Relaxed structures from a DFT study of B on C's site at the Si core of the basal 90° Shockley partial in SiC (P63mc)

They can include metastable forms and reference structures, such as a clean host or a free molecule. Learned potentials proposed many of the starting structures, and made any amorphous part.

The defect in the dipole's cell (BC447Si448, charge +1), relaxed in r2SCAN:
896
Lattice="19.5304 -20.1947 -1.4829 17.7455 20.1947 1.5496 0 0 12.3107" pbc="T T T"
C 7.009 -2.976 -0.083
Si 5.33 -2.252 -0.098
C 19.098 -17.971 -0.01
Si 20.897 -17.346 -0.019
C 20.98 -15.453 0
C 15.686 -15.424 0.01
Si 17.462 -14.8 0.008
Si 22.774 -14.83 0.002
C 17.498 -12.907 0.022
C 22.813 -12.925 0.024
Si 15.737 -12.272 0.025
Si 21.041 -12.288 0.024
Si 26.389 -12.323 0.044
C 10.431 -10.406 0.03
C 15.737 -10.394 0.037
C 21.053 -10.392 0.039
C 26.4 -10.406 0.048
Si 13.965 -9.772 0.039
Si 19.274 -9.76 0.041
Si 24.62 -9.757 0.044
C 8.649 -7.946 0.006
Si 10.422 -7.351 0.039
C 31.815 -5.327 0.039
Si 6.934 -4.849 -0.031
Si 28.216 -4.638 0.047
C 33.736 -2.818 0.019
C 28.257 -2.719 0.037
Si 31.973 -2.162 0.019
C 13.944 -7.895 0.052
C 19.254 -7.862 0.055
C 24.619 -7.839 0.053
C 29.976 -7.84 0.052
Si 15.699 -7.255 0.058
Si 21.027 -7.232 0.056
Si 26.404 -7.195 0.055
C 10.414 -5.504 0.061
C 15.649 -5.372 0.078
C 20.977 -5.338 0.068
C 26.4 -5.276 0.06
Si 12.141 -4.815 0.081
Si 17.397 -4.727 0.077
Si 22.748 -4.696 0.069
C 12.085 -2.931 0.126
C 17.284 -2.834 0.094
C 22.642 -2.798 0.081
Si 15.486 -2.218 0.11
Si 20.811 -2.191 0.084
Si 26.391 -2.137 0.067
C 15.262 -0.333 0.136
C 20.608 -0.304 0.095
B 26.466 -0.167 0.089
Si 18.787 0.324 0.1
Si 24.191 0.441 0.085
Si 10.321 -2.406 0.154
Si 13.432 0.279 0.188
C 9.898 -0.573 0.45
C 8.308 -0.558 1.101
Si 7.889 -2.39 1.442
C 2.92 -0.318 1.427
Si 4.753 0.292 1.374
C 4.933 2.182 1.437
Si 6.776 2.765 1.441
Si 18.241 -17.332 1.531
C 23.654 -15.474 1.537
C 18.325 -15.441 1.544
Si 20.108 -14.813 1.542
Si 7.767 -7.344 1.539
C 7.779 -5.49 1.522
C 4.432 -2.873 1.453
Si 2.707 -2.213 1.461
C 34.879 -0.294 1.538
C 29.64 -0.218 1.478
Si 36.68 0.333 1.531
Si 31.425 0.38 1.518
C 31.579 2.272 1.547
Si 33.358 2.884 1.547
C 6.818 4.672 1.495
Si 10.432 10.425 1.543
C 15.799 12.309 1.534
C 21.099 12.287 1.536
Si 17.583 12.932 1.532
Si 22.87 12.892 1.536
Si 12.243 12.963 1.534
C 17.641 14.825 1.514
C 22.907 14.767 1.514
Si 14.1 15.478 1.517
Si 19.432 15.453 1.507
C 19.548 17.351 1.479
Si 17.804 17.995 1.486
Si 14.839 -14.766 1.551
C 25.487 -12.951 1.576
C 14.86 -12.887 1.563
C 20.15 -12.914 1.56
Si 13.095 -12.262 1.565
Si 18.383 -12.281 1.563
Si 23.712 -12.3 1.568
C 13.09 -10.399 1.575
C 18.389 -10.393 1.577
C 23.725 -10.395 1.58
Si 11.315 -9.798 1.571
Si 16.615 -9.762 1.579
Si 21.944 -9.757 1.58
Si 27.293 -9.76 1.59
C 11.304 -7.939 1.579
C 16.591 -7.873 1.594
C 21.932 -7.852 1.592
C 27.3 -7.833 1.593
Si 13.056 -7.293 1.593
Si 18.355 -7.242 1.596
Si 23.712 -7.215 1.593
Si 29.087 -7.197 1.596
C 13.022 -5.42 1.616
C 18.301 -5.354 1.611
C 23.679 -5.312 1.601
C 29.107 -5.272 1.595
Si 9.543 -4.914 1.601
Si 14.755 -4.75 1.621
Si 20.06 -4.714 1.609
Si 25.463 -4.652 1.598
Si 30.933 -4.68 1.582
C 14.655 -2.858 1.648
C 19.946 -2.82 1.619
C 31.016 -2.776 1.57
C 25.4 -2.743 1.599
Si 18.134 -2.202 1.63
Si 23.539 -2.157 1.602
Si 34.669 -2.189 1.554
Si 29.233 -2.094 1.558
C 17.935 -0.316 1.639
C 23.33 -0.267 1.607
Si 21.474 0.345 1.613
C 10.512 2.084 1.646
C 15.947 2.202 1.635
C 21.271 2.233 1.609
C 26.438 2.424 1.645
Si 12.307 2.767 1.64
Si 17.708 2.838 1.618
Si 23.001 2.889 1.611
Si 28.167 3.049 1.583
C 12.239 4.669 1.598
C 17.62 4.726 1.596
C 22.93 4.769 1.59
C 28.183 4.889 1.568
Si 8.626 5.282 1.56
Si 14.023 5.329 1.594
Si 19.383 5.368 1.589
Si 24.669 5.443 1.583
Si 29.952 5.465 1.568
C 8.636 7.213 1.553
C 13.995 7.237 1.573
C 19.343 7.26 1.573
C 24.646 7.309 1.573
C 29.957 7.33 1.574
Si 12.206 7.858 1.566
Si 17.56 7.881 1.571
Si 22.871 7.902 1.572
Si 28.183 7.935 1.575
C 12.209 9.771 1.55
C 17.552 9.772 1.555
C 22.857 9.772 1.559
Si 15.777 10.406 1.551
Si 21.089 10.401 1.554
Si 26.398 10.389 1.567
C 9.558 -3.085 1.665
Si 12.87 -2.259 1.674
Si 16.115 0.309 1.663
C 12.581 -0.377 1.754
Si 10.707 0.186 1.889
Si 26.735 0.603 1.918
Si 7.49 0.207 2.75
C 5.615 -0.359 2.884
Si 6.934 -4.849 3.046
C 7.009 -2.977 2.995
Si 5.33 -2.252 2.979
Si 2.064 0.321 2.979
Si 28.864 0.577 2.961
C 7.684 2.103 2.969
C 2.234 2.212 2.998
Si 4.051 2.824 2.986
Si 5.928 5.327 3.036
Si 22.068 15.425 3.045
C 16.892 17.361 3.033
C 19.091 -17.97 3.069
Si 20.894 -17.347 3.059
C 20.979 -15.453 3.078
C 15.688 -15.421 3.087
Si 17.463 -14.799 3.086
Si 22.773 -14.83 3.08
C 17.499 -12.906 3.1
C 22.813 -12.925 3.101
Si 15.739 -12.27 3.104
Si 21.041 -12.288 3.102
Si 26.388 -12.323 3.122
C 10.43 -10.408 3.108
C 15.738 -10.392 3.116
C 21.052 -10.393 3.116
C 26.399 -10.405 3.126
Si 13.965 -9.773 3.117
Si 19.274 -9.759 3.119
Si 24.62 -9.756 3.122
C 8.649 -7.945 3.083
C 13.944 -7.896 3.13
C 19.254 -7.862 3.132
C 24.618 -7.837 3.13
C 29.977 -7.842 3.135
Si 10.422 -7.351 3.117
Si 15.699 -7.255 3.136
Si 21.027 -7.232 3.133
Si 26.402 -7.191 3.131
C 10.414 -5.503 3.139
C 20.977 -5.337 3.144
C 26.389 -5.267 3.137
C 31.816 -5.327 3.123
Si 22.748 -4.694 3.138
Si 28.185 -4.598 3.12
C 22.645 -2.792 3.14
C 33.736 -2.816 3.099
C 28.178 -2.616 3.104
Si 31.973 -2.16 3.098
C 32.239 -0.268 3.062
Si 34.033 0.349 3.074
C 34.199 2.239 3.084
C 29.034 2.427 3.096
Si 9.545 2.69 3.137
Si 20.365 2.854 3.147
Si 30.782 2.964 3.092
C 9.528 4.623 3.116
C 14.939 4.709 3.138
C 20.282 4.739 3.13
C 30.82 4.832 3.1
C 25.544 4.855 3.132
Si 11.322 5.292 3.128
Si 16.712 5.353 3.131
Si 22.033 5.39 3.126
Si 27.3 5.486 3.109
C 11.312 7.215 3.107
C 16.674 7.251 3.112
C 21.999 7.273 3.113
C 27.296 7.34 3.112
Si 9.531 7.857 3.093
Si 14.886 7.87 3.109
Si 20.221 7.888 3.11
Si 25.52 7.923 3.112
C 9.539 9.779 3.083
C 14.884 9.77 3.093
C 20.208 9.771 3.095
C 25.511 9.781 3.106
Si 13.106 10.41 3.088
Si 18.438 10.406 3.091
Si 23.737 10.393 3.097
C 13.127 12.322 3.076
C 18.456 12.301 3.074
C 23.739 12.264 3.08
Si 14.92 12.941 3.072
Si 20.233 12.921 3.071
C 14.974 14.838 3.059
C 20.286 14.81 3.051
Si 16.777 15.464 3.052
C 15.649 -5.372 3.155
Si 12.141 -4.815 3.159
Si 17.397 -4.726 3.154
C 12.086 -2.931 3.204
C 17.284 -2.834 3.169
Si 10.321 -2.406 3.232
Si 15.486 -2.218 3.187
Si 20.811 -2.188 3.151
Si 26.239 -2.088 3.158
C 15.262 -0.333 3.211
C 20.613 -0.301 3.151
Si 18.788 0.325 3.166
Si 24.069 0.374 3.197
C 13.25 2.17 3.19
C 18.617 2.216 3.157
C 23.873 2.267 3.156
Si 15.024 2.817 3.17
Si 25.562 3.003 3.156
C 25.846 -0.233 3.304
Si 13.432 0.279 3.264
C 9.898 -0.573 3.528
C 8.309 -0.558 4.179
C 4.433 -2.873 4.531
Si 7.89 -2.389 4.52
Si 2.708 -2.213 4.54
C 2.923 -0.318 4.507
C 29.631 -0.201 4.511
Si 4.754 0.292 4.452
C 4.933 2.182 4.515
Si 6.776 2.765 4.519
Si 18.236 -17.332 4.611
C 23.653 -15.474 4.614
C 18.322 -15.442 4.623
Si 14.833 -14.77 4.627
Si 20.107 -14.813 4.621
C 14.857 -12.89 4.64
C 20.149 -12.915 4.638
Si 13.093 -12.265 4.642
Si 18.383 -12.282 4.641
Si 23.711 -12.301 4.645
Si 11.315 -9.799 4.649
Si 7.767 -7.345 4.616
C 7.779 -5.49 4.6
C 30.991 -2.766 4.639
Si 34.657 -2.186 4.636
Si 29.205 -2.065 4.618
C 34.848 -0.29 4.628
Si 36.666 0.334 4.615
Si 31.407 0.389 4.582
C 31.588 2.278 4.623
Si 33.361 2.887 4.625
Si 28.17 3.045 4.628
C 6.818 4.672 4.573
C 28.179 4.885 4.64
Si 8.626 5.282 4.637
Si 29.952 5.465 4.639
C 8.636 7.213 4.631
Si 12.206 7.858 4.645
Si 17.559 7.881 4.649
C 12.209 9.771 4.629
C 17.551 9.772 4.633
C 22.857 9.772 4.637
Si 10.432 10.425 4.623
Si 15.776 10.406 4.629
Si 21.088 10.402 4.631
Si 26.398 10.389 4.644
C 15.799 12.309 4.615
C 21.099 12.287 4.614
Si 17.583 12.932 4.611
Si 22.871 12.892 4.614
Si 12.244 12.964 4.614
C 17.641 14.826 4.595
C 22.907 14.767 4.592
Si 14.1 15.479 4.597
Si 19.432 15.454 4.586
C 19.548 17.351 4.559
Si 17.803 17.995 4.568
C 17.993 19.892 4.555
C 25.486 -12.951 4.654
C 13.089 -10.401 4.653
C 18.389 -10.393 4.655
C 23.725 -10.394 4.657
Si 16.616 -9.761 4.658
Si 21.942 -9.759 4.658
Si 27.292 -9.758 4.667
C 11.304 -7.94 4.656
C 16.591 -7.872 4.672
C 21.929 -7.854 4.67
C 27.297 -7.83 4.669
Si 13.056 -7.293 4.671
Si 18.355 -7.241 4.674
Si 23.707 -7.218 4.67
Si 29.081 -7.186 4.668
C 13.022 -5.42 4.694
C 18.301 -5.353 4.688
C 23.667 -5.316 4.678
C 29.093 -5.248 4.662
Si 9.543 -4.914 4.679
Si 14.756 -4.749 4.699
Si 20.06 -4.714 4.685
Si 25.446 -4.663 4.677
Si 30.923 -4.669 4.655
C 9.558 -3.085 4.743
C 14.657 -2.857 4.726
C 19.946 -2.818 4.692
C 25.352 -2.762 4.688
Si 18.134 -2.2 4.704
Si 23.49 -2.166 4.691
C 17.932 -0.315 4.71
C 23.212 -0.283 4.71
Si 16.114 0.31 4.737
Si 21.413 0.341 4.704
C 10.512 2.084 4.723
C 15.944 2.202 4.711
C 21.252 2.232 4.692
C 26.431 2.404 4.681
Si 12.307 2.767 4.718
Si 17.705 2.838 4.694
Si 22.983 2.887 4.684
C 12.24 4.669 4.676
C 17.619 4.726 4.672
C 22.923 4.768 4.67
Si 14.023 5.329 4.672
Si 19.381 5.368 4.666
Si 24.661 5.446 4.665
C 13.995 7.236 4.651
C 19.342 7.26 4.65
C 24.644 7.311 4.656
C 29.955 7.33 4.651
Si 22.868 7.903 4.65
Si 28.182 7.932 4.652
Si 12.871 -2.258 4.751
C 12.583 -0.377 4.832
Si 26.617 0.555 4.851
Si 10.708 0.186 4.966
Si 7.491 0.207 5.827
Si 28.769 0.568 5.944
C 5.616 -0.36 5.961
C 7.684 2.103 6.047
C 19.089 -17.97 6.147
Si 20.893 -17.347 6.137
Si 6.934 -4.849 6.124
C 7.01 -2.977 6.072
Si 5.33 -2.252 6.057
Si 2.063 0.321 6.056
C 2.232 2.212 6.075
Si 4.051 2.824 6.063
Si 5.928 5.327 6.113
Si 20.233 12.922 6.149
C 14.972 14.841 6.14
C 20.287 14.81 6.129
Si 22.068 15.425 6.123
Si 16.774 15.466 6.131
C 16.884 17.366 6.113
C 20.978 -15.453 6.156
C 15.681 -15.423 6.165
Si 17.459 -14.8 6.164
Si 22.773 -14.83 6.157
C 17.498 -12.907 6.178
C 22.812 -12.925 6.179
Si 15.738 -12.271 6.181
Si 21.04 -12.289 6.18
Si 26.388 -12.322 6.199
C 10.43 -10.41 6.184
C 15.737 -10.393 6.193
C 21.052 -10.394 6.194
C 26.398 -10.404 6.203
Si 13.965 -9.773 6.194
Si 19.273 -9.76 6.197
Si 24.619 -9.756 6.199
C 8.649 -7.946 6.161
C 13.944 -7.896 6.208
C 19.252 -7.864 6.21
C 24.615 -7.838 6.208
C 29.973 -7.832 6.209
Si 10.422 -7.351 6.194
Si 15.7 -7.255 6.214
Si 21.023 -7.234 6.211
Si 26.399 -7.194 6.209
C 10.414 -5.504 6.216
C 15.65 -5.372 6.233
C 20.971 -5.34 6.223
C 26.381 -5.272 6.213
C 31.804 -5.314 6.2
Si 12.141 -4.815 6.237
Si 17.398 -4.725 6.232
Si 22.739 -4.701 6.221
Si 28.173 -4.596 6.194
C 17.288 -2.832 6.248
C 22.622 -2.804 6.229
C 33.71 -2.804 6.177
C 28.148 -2.616 6.173
Si 20.793 -2.188 6.235
Si 31.935 -2.151 6.178
Si 26.211 -2.117 6.228
C 20.566 -0.303 6.239
C 32.153 -0.255 6.169
Si 18.766 0.324 6.249
Si 33.995 0.355 6.167
C 18.607 2.216 6.237
C 34.189 2.241 6.167
C 23.867 2.266 6.229
C 29.006 2.401 6.15
Si 9.546 2.689 6.215
Si 15.024 2.817 6.248
Si 20.353 2.857 6.226
Si 25.569 2.981 6.201
Si 30.765 2.955 6.155
C 9.528 4.622 6.194
C 14.94 4.708 6.216
C 20.277 4.741 6.208
C 25.549 4.835 6.207
C 30.809 4.823 6.175
Si 11.322 5.292 6.206
Si 16.712 5.353 6.209
Si 22.026 5.391 6.203
Si 27.304 5.474 6.186
C 11.312 7.215 6.185
C 16.674 7.251 6.19
C 21.996 7.274 6.19
C 27.296 7.331 6.191
Si 9.531 7.857 6.171
Si 14.886 7.87 6.187
Si 20.219 7.888 6.187
Si 25.521 7.925 6.19
C 9.537 9.779 6.161
C 14.884 9.771 6.171
C 20.208 9.771 6.173
C 25.513 9.781 6.183
Si 13.106 10.412 6.167
Si 18.438 10.406 6.169
Si 23.738 10.393 6.174
C 13.127 12.326 6.156
C 18.457 12.301 6.152
C 23.739 12.264 6.157
Si 14.919 12.943 6.152
C 12.086 -2.931 6.281
Si 10.322 -2.406 6.309
Si 15.488 -2.217 6.265
C 15.266 -0.332 6.29
C 25.788 -0.247 6.299
Si 13.434 0.279 6.343
Si 23.984 0.376 6.257
C 13.251 2.17 6.268
C 9.899 -0.573 6.606
C 8.309 -0.558 7.257
Si 4.755 0.292 7.529
C 4.433 -2.874 7.608
Si 7.89 -2.39 7.597
Si 2.708 -2.213 7.617
C 2.923 -0.318 7.582
C 4.934 2.182 7.592
Si 6.776 2.765 7.596
C 19.546 17.351 7.636
Si 17.802 17.996 7.645
C 17.99 19.892 7.63
Si 18.232 -17.333 7.688
C 23.653 -15.474 7.692
C 18.32 -15.442 7.7
Si 14.834 -14.768 7.708
Si 20.106 -14.814 7.699
C 25.486 -12.951 7.731
C 14.858 -12.889 7.718
C 20.148 -12.915 7.716
Si 13.094 -12.265 7.72
Si 18.382 -12.282 7.719
Si 23.711 -12.301 7.723
C 13.089 -10.401 7.729
C 18.389 -10.394 7.733
C 23.724 -10.395 7.735
Si 11.315 -9.799 7.726
Si 16.615 -9.762 7.736
Si 21.942 -9.759 7.735
Si 27.291 -9.759 7.745
C 11.304 -7.94 7.733
C 21.928 -7.855 7.747
C 27.296 -7.83 7.747
Si 7.767 -7.345 7.694
Si 13.056 -7.293 7.748
Si 23.705 -7.22 7.749
Si 29.078 -7.184 7.745
C 7.78 -5.491 7.677
C 29.083 -5.243 7.738
Si 30.906 -4.656 7.732
C 30.948 -2.733 7.718
Si 34.653 -2.185 7.709
Si 29.126 -2.062 7.717
C 34.845 -0.289 7.696
C 29.304 -0.155 7.662
Si 36.664 0.334 7.688
Si 31.306 0.426 7.689
C 31.558 2.29 7.705
Si 33.348 2.886 7.705
Si 28.195 3.008 7.715
C 6.818 4.672 7.65
C 22.92 4.77 7.743
C 28.177 4.855 7.721
Si 8.626 5.281 7.715
Si 19.38 5.368 7.746
Si 24.658 5.449 7.734
Si 29.95 5.455 7.72
C 8.636 7.213 7.708
C 13.994 7.237 7.729
C 19.342 7.26 7.729
C 24.643 7.312 7.728
C 29.953 7.322 7.729
Si 12.205 7.859 7.722
Si 17.559 7.881 7.727
Si 22.867 7.904 7.726
Si 28.182 7.93 7.729
C 12.207 9.773 7.706
C 17.551 9.772 7.711
C 22.857 9.773 7.715
Si 10.43 10.429 7.699
Si 15.777 10.407 7.707
Si 21.088 10.402 7.709
Si 26.399 10.388 7.722
C 15.8 12.31 7.692
C 21.099 12.287 7.691
Si 17.584 12.933 7.688
Si 22.871 12.892 7.692
Si 12.24 12.971 7.692
C 17.641 14.827 7.672
C 22.907 14.767 7.67
Si 14.09 15.487 7.674
Si 19.432 15.454 7.664
C 16.591 -7.873 7.75
Si 18.355 -7.242 7.752
C 13.022 -5.42 7.771
C 18.301 -5.353 7.767
C 23.664 -5.319 7.759
Si 9.543 -4.914 7.757
Si 14.756 -4.749 7.776
Si 20.06 -4.714 7.767
Si 25.442 -4.671 7.756
C 9.558 -3.085 7.82
C 14.658 -2.857 7.803
C 19.946 -2.818 7.781
C 25.342 -2.772 7.764
Si 12.871 -2.258 7.829
Si 18.133 -2.2 7.789
Si 23.476 -2.168 7.772
C 17.931 -0.314 7.801
C 23.168 -0.284 7.78
Si 16.113 0.31 7.821
Si 21.388 0.34 7.779
Si 26.387 0.537 7.806
C 10.513 2.084 7.801
C 15.944 2.202 7.792
C 21.246 2.233 7.766
C 26.45 2.351 7.751
Si 12.307 2.767 7.796
Si 17.704 2.838 7.776
Si 22.975 2.891 7.758
C 12.24 4.669 7.754
C 17.619 4.726 7.752
Si 14.023 5.329 7.75
C 12.584 -0.376 7.91
Si 10.708 0.186 8.044
Si 7.491 0.207 8.905
C 5.616 -0.36 9.039
C 7.01 -2.977 9.15
Si 5.33 -2.252 9.134
Si 2.064 0.321 9.13
C 7.684 2.103 9.124
Si 4.051 2.824 9.14
C 19.092 -17.971 9.221
Si 20.895 -17.347 9.213
C 20.979 -15.453 9.233
C 15.682 -15.425 9.245
Si 17.459 -14.801 9.244
Si 22.773 -14.83 9.235
C 8.649 -7.946 9.239
Si 6.934 -4.849 9.201
C 33.713 -2.805 9.248
Si 31.939 -2.154 9.247
C 32.147 -0.256 9.218
Si 33.993 0.354 9.226
C 2.233 2.211 9.151
C 34.182 2.24 9.242
Si 5.928 5.327 9.191
Si 9.531 7.857 9.248
C 9.537 9.779 9.236
C 14.883 9.771 9.248
Si 13.106 10.412 9.242
Si 18.438 10.406 9.246
C 13.127 12.325 9.229
C 18.457 12.301 9.229
C 23.74 12.263 9.235
Si 14.919 12.944 9.227
Si 20.233 12.921 9.226
C 14.97 14.844 9.213
C 20.287 14.81 9.206
Si 22.068 15.425 9.2
Si 16.773 15.467 9.207
C 16.881 17.367 9.187
C 17.497 -12.908 9.256
C 22.813 -12.925 9.257
Si 15.736 -12.273 9.26
Si 21.041 -12.289 9.257
Si 26.388 -12.323 9.277
C 10.43 -10.408 9.261
C 15.737 -10.394 9.272
C 21.052 -10.393 9.272
C 26.399 -10.405 9.28
Si 13.965 -9.773 9.271
Si 19.274 -9.76 9.274
Si 24.619 -9.757 9.277
C 13.944 -7.896 9.285
C 19.253 -7.863 9.288
C 24.615 -7.84 9.286
C 29.975 -7.84 9.28
Si 10.422 -7.351 9.271
Si 15.699 -7.255 9.291
Si 21.025 -7.233 9.289
Si 26.399 -7.196 9.288
C 10.414 -5.504 9.294
C 15.649 -5.372 9.311
C 20.975 -5.338 9.303
C 26.382 -5.274 9.293
C 31.807 -5.318 9.265
Si 12.141 -4.815 9.314
Si 17.397 -4.726 9.31
Si 22.745 -4.697 9.306
Si 28.174 -4.604 9.284
C 17.285 -2.833 9.328
C 22.639 -2.795 9.325
C 28.15 -2.62 9.28
Si 15.487 -2.217 9.344
Si 20.804 -2.187 9.324
Si 26.207 -2.124 9.303
C 20.594 -0.301 9.34
C 25.738 -0.269 9.275
Si 18.778 0.325 9.34
Si 23.977 0.371 9.307
C 13.25 2.17 9.347
C 18.613 2.216 9.318
C 23.866 2.267 9.29
C 29.022 2.425 9.266
Si 9.546 2.689 9.293
Si 15.024 2.817 9.327
Si 20.36 2.855 9.308
Si 25.56 3.002 9.285
Si 30.771 2.965 9.258
C 9.528 4.622 9.271
C 14.939 4.709 9.294
C 20.281 4.74 9.288
C 25.546 4.847 9.262
C 30.814 4.829 9.261
Si 11.322 5.292 9.284
Si 16.712 5.353 9.288
Si 22.031 5.391 9.282
Si 27.305 5.475 9.262
C 11.312 7.215 9.263
C 16.674 7.252 9.268
C 21.998 7.274 9.268
C 27.298 7.331 9.266
Si 14.886 7.871 9.265
Si 20.22 7.888 9.266
Si 25.522 7.921 9.266
C 20.208 9.771 9.25
C 25.513 9.778 9.261
Si 23.738 10.392 9.252
C 12.086 -2.931 9.359
Si 10.321 -2.406 9.387
C 15.263 -0.333 9.371
Si 13.433 0.279 9.422
Si 28.771 0.596 9.365
C 9.898 -0.573 9.683
C 8.309 -0.558 10.334
Si 4.754 0.292 10.606
Si 26.69 0.614 10.584
C 4.433 -2.874 10.686
Si 7.89 -2.389 10.675
Si 2.708 -2.213 10.693
C 2.923 -0.318 10.659
C 4.934 2.182 10.669
Si 6.776 2.765 10.673
C 6.818 4.672 10.728
C 17.64 14.826 10.747
C 22.907 14.767 10.747
Si 14.092 15.486 10.748
Si 19.432 15.454 10.74
C 19.547 17.351 10.712
Si 17.802 17.996 10.72
C 17.993 19.892 10.701
Si 18.241 -17.333 10.765
C 23.654 -15.474 10.769
C 18.325 -15.442 10.777
Si 14.827 -14.78 10.786
Si 20.108 -14.813 10.776
C 25.487 -12.951 10.809
C 14.853 -12.896 10.796
C 20.15 -12.914 10.793
Si 13.093 -12.262 10.799
Si 18.383 -12.282 10.796
Si 23.712 -12.301 10.8
C 13.09 -10.399 10.807
C 18.389 -10.393 10.81
C 23.725 -10.395 10.813
Si 11.315 -9.798 10.803
Si 16.615 -9.762 10.813
Si 21.943 -9.758 10.813
Si 27.292 -9.761 10.822
C 11.304 -7.939 10.811
C 16.591 -7.872 10.828
C 21.931 -7.853 10.825
C 27.298 -7.834 10.824
Si 7.767 -7.345 10.772
Si 13.056 -7.293 10.826
Si 18.355 -7.242 10.83
Si 23.71 -7.218 10.828
Si 29.085 -7.197 10.818
C 7.779 -5.491 10.755
C 13.022 -5.42 10.849
C 18.301 -5.353 10.845
C 23.674 -5.316 10.839
C 29.103 -5.273 10.808
Si 9.543 -4.914 10.834
Si 20.06 -4.714 10.845
Si 25.457 -4.663 10.842
Si 30.928 -4.679 10.808
C 31.003 -2.774 10.793
Si 34.658 -2.187 10.782
Si 29.217 -2.1 10.807
C 34.854 -0.291 10.759
C 29.603 -0.218 10.814
Si 36.669 0.333 10.757
Si 31.395 0.384 10.798
C 21.266 2.233 10.848
C 31.57 2.273 10.794
C 26.428 2.434 10.79
Si 22.996 2.893 10.837
Si 33.351 2.883 10.79
Si 28.164 3.053 10.795
C 12.239 4.669 10.831
C 17.62 4.727 10.83
C 22.929 4.77 10.821
C 28.181 4.889 10.806
Si 8.626 5.282 10.792
Si 14.023 5.329 10.828
Si 19.382 5.368 10.824
Si 24.67 5.438 10.818
Si 29.951 5.464 10.801
C 8.636 7.213 10.786
C 13.994 7.237 10.806
C 19.342 7.26 10.807
C 24.648 7.305 10.807
C 29.956 7.329 10.808
Si 12.206 7.858 10.799
Si 17.56 7.881 10.804
Si 22.871 7.901 10.805
Si 28.183 7.932 10.807
C 12.209 9.772 10.783
C 17.551 9.772 10.788
C 22.858 9.77 10.792
Si 10.431 10.426 10.774
Si 15.777 10.407 10.784
Si 21.089 10.401 10.787
Si 26.398 10.388 10.799
C 15.799 12.31 10.767
C 21.1 12.286 10.769
Si 17.583 12.933 10.765
Si 22.871 12.892 10.769
Si 12.241 12.968 10.763
Si 14.756 -4.75 10.854
C 9.558 -3.085 10.898
C 14.656 -2.857 10.882
C 19.945 -2.82 10.859
C 25.385 -2.759 10.863
Si 12.87 -2.259 10.907
Si 18.134 -2.202 10.867
Si 23.525 -2.163 10.867
C 17.933 -0.316 10.88
C 23.288 -0.272 10.896
Si 16.114 0.309 10.9
Si 21.448 0.345 10.879
C 10.512 2.084 10.879
C 15.946 2.202 10.87
Si 12.307 2.767 10.874
Si 17.707 2.838 10.855
C 12.582 -0.377 10.988
Si 10.707 0.186 11.122
Si 7.49 0.207 11.983
C 5.615 -0.36 12.117
Si 2.065 0.321 12.207
C 7.684 2.103 12.202
C 2.234 2.212 12.229
Si 4.051 2.824 12.217
C 32.251 -0.272 12.305
Si 34.039 0.346 12.311
Si 28.778 0.494 12.322
C 34.2 2.238 12.319
C 28.952 2.357 12.336
Si 30.742 2.929 12.331
C 9.528 4.622 12.349
C 30.797 4.806 12.337
Si 5.928 5.327 12.268
Si 27.306 5.489 12.346
C 11.312 7.215 12.34
C 16.674 7.252 12.346
C 22 7.272 12.345
C 27.298 7.342 12.346
Si 9.531 7.857 12.325
Si 14.886 7.871 12.342
Si 20.221 7.888 12.343
Si 25.522 7.925 12.345
C 9.538 9.779 12.314
C 14.883 9.771 12.325
C 20.209 9.77 12.328
C 25.512 9.781 12.338
Si 13.106 10.411 12.319
Si 18.438 10.405 12.324
Si 23.738 10.393 12.33
C 13.126 12.325 12.305
C 18.457 12.301 12.306
C 23.739 12.264 12.313
Si 14.919 12.942 12.303
Si 20.233 12.921 12.304
C 14.971 14.841 12.287
C 20.287 14.81 12.283
Si 22.068 15.425 12.278
Si 16.774 15.465 12.283
C 16.884 17.365 12.263
C 13.25 2.17 12.424
C 18.619 2.216 12.393
C 23.892 2.293 12.378
Si 9.545 2.69 12.37
Si 15.024 2.817 12.404
Si 20.368 2.856 12.384
Si 25.6 2.974 12.378
C 14.94 4.709 12.372
C 20.284 4.74 12.364
C 25.561 4.836 12.357
Si 11.321 5.292 12.361
Si 16.712 5.354 12.365
Si 22.035 5.389 12.36
C 17.993 19.892 13.778
